Relaxed structures from a DFT study of Al(Me-amd) adsorbed on Ru(10-11)

They can include metastable forms and reference structures, such as a clean host or a free molecule. Learned potentials proposed many of the starting structures, and made any amorphous part.

A slab (AlC4H9N2Ru56), relaxed in rev-vdW-DF2 with the first 28 atoms held:
72
Lattice="9.7555 0 0 -4.8777 9.4871 0 0 0 25" pbc="T T F"
Ru 3.493 0 6
Ru 8.371 1.355 6
Ru 3.493 2.711 6
Ru -1.385 4.066 6
Ru 3.493 5.421 6
Ru -1.385 6.777 6
Ru 3.493 8.132 6
Ru 0.866 0 6.343
Ru 5.743 1.355 6.343
Ru 0.866 2.711 6.343
Ru 5.744 4.066 6.343
Ru 0.866 5.421 6.343
Ru 5.744 6.777 6.343
Ru 0.866 8.132 6.343
Ru 7.241 0 8.058
Ru 2.363 1.355 8.058
Ru 7.241 2.711 8.058
Ru 2.363 4.066 8.058
Ru -2.515 5.421 8.058
Ru 2.363 6.777 8.058
Ru -2.515 8.132 8.058
Ru 4.614 0 8.401
Ru -0.264 1.355 8.401
Ru 4.614 2.711 8.401
Ru -0.264 4.066 8.401
Ru 4.614 5.421 8.401
Ru -0.264 6.777 8.401
Ru 4.614 8.132 8.401
Ru 6.095 1.351 10.103
Ru 6.096 4.069 10.147
Ru 6.113 6.776 10.124
Ru 1.205 8.148 10.121
Ru 1.24 0.005 10.194
Ru 1.239 2.723 10.165
Ru 1.218 5.43 10.15
Ru 8.368 0.008 10.512
Ru 3.473 1.368 10.466
Ru -1.38 2.687 10.503
Ru 3.469 4.085 10.478
Ru -1.403 5.42 10.483
Ru 3.465 6.791 10.484
Ru -1.408 8.133 10.48
Ru 5.023 2.732 12.11
Ru 0.128 4.097 12.138
Ru 5.005 5.414 12.135
Ru 0.109 6.793 12.143
Ru 5.023 8.093 12.148
Ru 0.142 9.482 12.118
Ru 0.154 1.4 12.215
Ru 7.172 1.401 12.437
Ru 7.223 4.077 12.419
Ru 2.339 5.425 12.422
Ru -2.545 6.759 12.42
Ru 2.395 2.789 12.504
Ru 2.31 8.083 12.475
Ru -2.46 9.478 12.581
Al 3.788 9.443 13.917
N 2.696 1.454 14.107
N 0.329 1.141 14.39
C 1.661 0.572 14.482
H 4.6 2.255 14.533
C 3.853 1.594 15.002
H 0.834 3.114 15.041
H -0.896 2.696 15.122
H 4.342 0.629 15.213
C 0.121 2.307 15.276
H -3.787 8.334 15.615
H -2.036 8.596 15.58
C -3.006 9.107 15.64
H 3.523 2.057 15.949
H 0.242 2.006 16.332
H 1.812 0.146 16.612

A slab (AlC4H9N2Ru56), relaxed in rev-vdW-DF2 with the first 28 atoms held:
72
Lattice="9.7555 0 0 -4.8777 9.4871 0 0 0 25" pbc="T T F"
Ru 3.493 0 6
Ru 8.371 1.355 6
Ru 3.493 2.711 6
Ru -1.385 4.066 6
Ru 3.493 5.421 6
Ru -1.385 6.777 6
Ru 3.493 8.132 6
Ru 0.866 0 6.343
Ru 5.743 1.355 6.343
Ru 0.866 2.711 6.343
Ru 5.744 4.066 6.343
Ru 0.866 5.421 6.343
Ru 5.744 6.777 6.343
Ru 0.866 8.132 6.343
Ru 7.241 0 8.058
Ru 2.363 1.355 8.058
Ru 7.241 2.711 8.058
Ru 2.363 4.066 8.058
Ru -2.515 5.421 8.058
Ru 2.363 6.777 8.058
Ru -2.515 8.132 8.058
Ru 4.614 0 8.401
Ru -0.264 1.355 8.401
Ru 4.614 2.711 8.401
Ru -0.264 4.066 8.401
Ru 4.614 5.421 8.401
Ru -0.264 6.777 8.401
Ru 4.614 8.132 8.401
Ru 6.108 1.368 10.149
Ru 1.229 2.724 10.122
Ru 1.22 5.43 10.148
Ru 6.103 6.778 10.13
Ru 1.227 0.006 10.156
Ru 6.091 4.067 10.15
Ru 1.231 8.142 10.153
Ru 8.345 0.004 10.498
Ru 3.502 1.344 10.493
Ru -1.398 2.721 10.479
Ru 3.464 4.079 10.479
Ru -1.412 5.42 10.479
Ru 3.474 6.784 10.489
Ru -1.383 8.152 10.487
Ru 0.164 1.382 12.128
Ru 4.98 2.752 12.138
Ru 0.135 4.072 12.136
Ru 4.999 5.419 12.139
Ru 0.103 6.74 12.125
Ru 5.028 8.098 12.143
Ru 0.138 9.457 12.181
Ru 2.358 0.002 12.431
Ru 2.341 2.737 12.416
Ru 7.215 4.108 12.417
Ru 2.334 5.417 12.428
Ru -2.534 6.765 12.413
Ru 2.308 8.103 12.549
Ru 7.239 1.459 12.587
Al 4.027 9.404 13.93
N 1.039 9.016 14.033
C 6.275 0.868 14.446
N 7.632 1.084 14.736
H 0.209 7.188 14.687
H 4.239 1.403 14.883
C 0.4 8.197 15.083
H 5.396 2.704 15.2
C 5.247 1.619 15.263
H 7.514 3.155 15.269
H -0.561 8.631 15.403
H -0.652 2.389 15.46
C 8.023 2.228 15.576
H 1.078 8.112 15.952
H 5.303 1.321 16.327
H 7.791 2.014 16.633

A slab (AlC4H9N2Ru56), relaxed in rev-vdW-DF2 with the first 28 atoms held:
72
Lattice="9.7555 0 0 -4.8777 9.4871 0 0 0 25" pbc="T T F"
Ru 3.493 0 6
Ru 8.371 1.355 6
Ru 3.493 2.711 6
Ru -1.385 4.066 6
Ru 3.493 5.421 6
Ru -1.385 6.777 6
Ru 3.493 8.132 6
Ru 0.866 0 6.343
Ru 5.743 1.355 6.343
Ru 0.866 2.711 6.343
Ru 5.744 4.066 6.343
Ru 0.866 5.421 6.343
Ru 5.744 6.777 6.343
Ru 0.866 8.132 6.343
Ru 7.241 0 8.058
Ru 2.363 1.355 8.058
Ru 7.241 2.711 8.058
Ru 2.363 4.066 8.058
Ru -2.515 5.421 8.058
Ru 2.363 6.777 8.058
Ru -2.515 8.132 8.058
Ru 4.614 0 8.401
Ru -0.264 1.355 8.401
Ru 4.614 2.711 8.401
Ru -0.264 4.066 8.401
Ru 4.614 5.421 8.401
Ru -0.264 6.777 8.401
Ru 4.614 8.132 8.401
Ru 6.092 1.371 10.143
Ru 1.228 2.714 10.144
Ru 6.081 4.081 10.11
Ru 6.08 6.774 10.109
Ru 1.227 8.142 10.144
Ru -3.664 9.485 10.143
Ru 1.234 5.427 10.173
Ru 8.345 0.012 10.48
Ru 3.468 1.353 10.479
Ru -1.389 2.746 10.503
Ru 3.471 4.061 10.471
Ru -1.374 5.426 10.533
Ru 3.467 6.786 10.472
Ru -1.389 8.106 10.504
Ru 4.995 0.036 12.132
Ru 0.119 1.33 12.13
Ru 5.002 2.728 12.137
Ru 4.984 5.425 12.14
Ru 5.002 8.124 12.133
Ru 0.166 4.027 12.213
Ru 0.163 6.825 12.212
Ru 7.21 1.375 12.414
Ru 2.387 2.638 12.426
Ru 2.384 8.213 12.424
Ru -2.545 9.474 12.416
Ru 7.173 4.04 12.458
Ru 2.4 5.426 12.513
Ru -2.583 6.812 12.454
Al -1.143 5.423 14.05
N 0.434 4.29 14.329
N 0.429 6.564 14.328
C 1.371 5.43 14.404
H 1.678 2.629 14.855
H 1.667 8.23 14.855
H -0.08 2.368 14.962
H -0.093 8.487 14.955
C 0.713 3.108 15.134
C 0.702 7.749 15.132
H 2.998 4.551 15.52
H 2.993 6.319 15.516
C 2.346 5.434 15.564
H 0.755 3.36 16.209
H 0.741 7.5 16.207
H 1.82 5.434 16.539

A slab (AlC4H9N2Ru56), relaxed in rev-vdW-DF2 with the first 28 atoms held:
72
Lattice="9.7555 0 0 -4.8777 9.4871 0 0 0 25" pbc="T T F"
Ru 3.493 0 6
Ru 8.371 1.355 6
Ru 3.493 2.711 6
Ru -1.385 4.066 6
Ru 3.493 5.421 6
Ru -1.385 6.777 6
Ru 3.493 8.132 6
Ru 0.866 0 6.343
Ru 5.743 1.355 6.343
Ru 0.866 2.711 6.343
Ru 5.744 4.066 6.343
Ru 0.866 5.421 6.343
Ru 5.744 6.777 6.343
Ru 0.866 8.132 6.343
Ru 7.241 0 8.058
Ru 2.363 1.355 8.058
Ru 7.241 2.711 8.058
Ru 2.363 4.066 8.058
Ru -2.515 5.421 8.058
Ru 2.363 6.777 8.058
Ru -2.515 8.132 8.058
Ru 4.614 0 8.401
Ru -0.264 1.355 8.401
Ru 4.614 2.711 8.401
Ru -0.264 4.066 8.401
Ru 4.614 5.421 8.401
Ru -0.264 6.777 8.401
Ru 4.614 8.132 8.401
Ru 1.228 0.005 10.134
Ru 6.095 1.359 10.147
Ru 1.224 2.701 10.145
Ru 6.112 4.078 10.124
Ru 6.088 6.776 10.13
Ru 1.234 8.151 10.133
Ru 1.223 5.426 10.167
Ru 8.363 0.034 10.499
Ru 3.457 1.349 10.464
Ru -1.392 2.719 10.502
Ru 3.474 4.079 10.462
Ru -1.4 5.429 10.518
Ru 3.47 6.781 10.475
Ru -1.407 8.114 10.491
Ru 5.005 0.011 12.133
Ru 4.973 2.725 12.104
Ru 5.03 5.419 12.13
Ru 4.998 8.129 12.14
Ru 0.197 4.05 12.173
Ru 0.167 6.804 12.173
Ru 0.099 1.405 12.269
Ru 2.33 0.013 12.412
Ru 2.416 2.686 12.424
Ru 2.419 5.451 12.434
Ru 2.357 8.15 12.425
Ru 7.197 1.296 12.491
Ru 7.193 4.048 12.521
Ru -2.561 6.822 12.477
Al -0.984 5.427 13.942
N 7.716 2.623 13.982
C -0.595 2.463 14.181
N 0.013 3.782 14.348
H 2.016 3.09 14.709
H 5.877 2.905 14.967
H 1.711 4.827 15.018
H 8.932 0.538 15.129
C 1.265 3.821 15.101
H 0.818 1.183 15.242
C 6.91 2.639 15.223
C -0.243 1.458 15.277
H 6.913 1.653 15.715
H 7.31 3.394 15.924
H 1.101 3.588 16.168
H -0.467 1.866 16.282

A slab (AlC4H9N2Ru56), relaxed in rev-vdW-DF2 with the first 28 atoms held:
72
Lattice="9.7555 0 0 -4.8777 9.4871 0 0 0 25" pbc="T T F"
Ru 3.493 0 6
Ru 8.371 1.355 6
Ru 3.493 2.711 6
Ru -1.385 4.066 6
Ru 3.493 5.421 6
Ru -1.385 6.777 6
Ru 3.493 8.132 6
Ru 0.866 0 6.343
Ru 5.743 1.355 6.343
Ru 0.866 2.711 6.343
Ru 5.744 4.066 6.343
Ru 0.866 5.421 6.343
Ru 5.744 6.777 6.343
Ru 0.866 8.132 6.343
Ru 7.241 0 8.058
Ru 2.363 1.355 8.058
Ru 7.241 2.711 8.058
Ru 2.363 4.066 8.058
Ru -2.515 5.421 8.058
Ru 2.363 6.777 8.058
Ru -2.515 8.132 8.058
Ru 4.614 0 8.401
Ru -0.264 1.355 8.401
Ru 4.614 2.711 8.401
Ru -0.264 4.066 8.401
Ru 4.614 5.421 8.401
Ru -0.264 6.777 8.401
Ru 4.614 8.132 8.401
Ru 1.217 0.007 10.149
Ru 1.227 2.708 10.124
Ru 6.095 6.772 10.131
Ru 1.233 8.15 10.128
Ru 6.092 1.368 10.152
Ru 6.101 4.079 10.164
Ru 1.226 5.425 10.157
Ru 8.346 0.019 10.484
Ru 3.477 1.355 10.483
Ru 8.338 2.731 10.507
Ru 3.487 4.074 10.486
Ru -1.412 5.426 10.511
Ru 3.474 6.783 10.479
Ru -1.407 8.125 10.488
Ru 5.004 0.003 12.133
Ru 0.133 1.356 12.142
Ru 0.165 4.048 12.148
Ru 5.011 5.443 12.145
Ru 4.994 8.143 12.143
Ru 4.983 2.71 12.159
Ru 0.168 6.804 12.152
Ru 2.335 0.007 12.424
Ru 7.234 1.319 12.413
Ru 2.329 2.705 12.413
Ru 2.369 5.427 12.435
Ru 2.351 8.148 12.425
Ru -2.572 6.851 12.457
Ru 7.215 4.02 12.612
Al -0.939 5.48 13.903
H 4.798 3.197 14.163
N 6.794 3.681 14.701
H 5.684 1.865 15.006
C 5.552 2.96 14.963
N -1.204 4.869 15.641
C 7.517 4.016 15.771
H 5.041 3.307 15.878
H 0.378 5.977 16.421
C -0.351 5.231 16.766
H 6.806 2.427 17.053
C 7.193 3.449 17.131
H 0.22 4.368 17.15
H 6.432 4.062 17.642
H -0.92 5.678 17.597
H -1.671 3.43 17.767
